Relaxed crystal structures

NbMoCo2Si2 (Pmn21), relaxed in r2SCAN:
{"group": "Pmn2_1", "cell": {"a": 3.595, "b": 6.132, "c": 6.953}, "sites": [["Nb", "2a", 0, 0.7694, 0.675], ["Mo", "2a", 0, 0.2761, 0.8252], ["Co", "2a", 0, 0.8977, 0.0587], ["Co", "2a", 0, 0.389, 0.435], ["Si", "2a", 0, 0.5336, 0.1176], ["Si", "2a", 0, 0.0204, 0.3755]]}

CoRu2Si3 (P212121), relaxed in r2SCAN:
{"group": "P2_12_12_1", "cell": {"a": 4.621, "b": 13.908, "c": 4.622}, "sites": [["Ru", "4a", 0.1266, 0.0448, 0.1259], ["Co", "4a", 0.1356, 0.3778, 0.1385], ["Ru", "4a", 0.1422, 0.7121, 0.1405], ["Si", "4a", 0.8383, 0.2802, 0.8489], ["Si", "4a", 0.8343, 0.6148, 0.843], ["Si", "4a", 0.847, 0.9447, 0.8277]]}

V2Tc2CoSi (P-3m1), relaxed in r2SCAN:
{"group": "P-3m1", "cell": {"a": 4.174, "c": 5.065}, "sites": [["Si", "1a", 0, 0, 0], ["V", "2d", "1/3", "2/3", 0.328], ["Co", "1b", 0, 0, 0.5], ["Tc", "2d", "1/3", "2/3", 0.8204]]}

Ti2CoRu2Si (P-3m1), relaxed in r2SCAN:
{"group": "P-3m1", "cell": {"a": 4.224, "c": 5.159}, "sites": [["Si", "1a", 0, 0, 0], ["Ti", "2d", "1/3", "2/3", 0.328], ["Co", "1b", 0, 0, 0.5], ["Ru", "2d", "1/3", "2/3", 0.8282]]}

TiV2Tc2Co (P-3m1), relaxed in r2SCAN:
{"group": "P-3m1", "cell": {"a": 4.245, "c": 5.175}, "sites": [["Ti", "1a", 0, 0, 0], ["V", "2d", "1/3", "2/3", 0.3344], ["Co", "1b", 0, 0, 0.5], ["Tc", "2d", "1/3", "2/3", 0.8212]]}

Ti2MoTc2Co (P-3m1), relaxed in r2SCAN:
{"group": "P-3m1", "cell": {"a": 4.334, "c": 5.296}, "sites": [["Mo", "1a", 0, 0, 0], ["Ti", "2d", "1/3", "2/3", 0.3361], ["Co", "1b", 0, 0, 0.5], ["Tc", "2d", "1/3", "2/3", 0.8315]]}

TiV2Tc2Co (Cmmm), relaxed in r2SCAN:
{"group": "Cmmm", "cell": {"a": 4.221, "b": 12.712, "c": 3.016}, "sites": [["Ti", "2a", 0, 0, 0], ["V", "4i", 0, 0.3331, 0], ["Co", "2c", 0.5, 0, 0.5], ["Tc", "4j", 0, 0.1677, 0.5]]}

TiV2Mn2Co (P-3m1), relaxed in r2SCAN:
{"group": "P-3m1", "cell": {"a": 4.12, "c": 4.988}, "sites": [["Ti", "1a", 0, 0, 0], ["V", "2d", "1/3", "2/3", 0.332], ["Co", "1b", 0, 0, 0.5], ["Mn", "2d", "1/3", "2/3", 0.8251]]}

TiV2Tc2Co (Pmma), relaxed in r2SCAN:
{"group": "Pmma", "cell": {"a": 4.243, "b": 3, "c": 12.746}, "sites": [["Ti", "2e", 0.25, 0, 0.0813], ["V", "2e", 0.25, 0, 0.4164], ["V", "2e", 0.25, 0, 0.7499], ["Co", "2f", 0.25, 0.5, 0.9112], ["Tc", "2f", 0.25, 0.5, 0.2507], ["Tc", "2f", 0.25, 0.5, 0.5836]]}

TiV2Tc2Co (P42/mmc), relaxed in r2SCAN:
{"group": "P4_2/mmc", "cell": {"a": 4.777, "c": 14.304}, "sites": [["Tc", "2c", 0, 0.5, 0], ["Co", "4i", 0, 0.5, 0.3311], ["Tc", "2e", 0, 0, 0.25], ["Ti", "4g", 0, 0, 0.0897], ["Tc", "4k", 0.2472, 0.5, 0.5], ["V", "8p", 0.5, 0.2525, 0.3306]]}
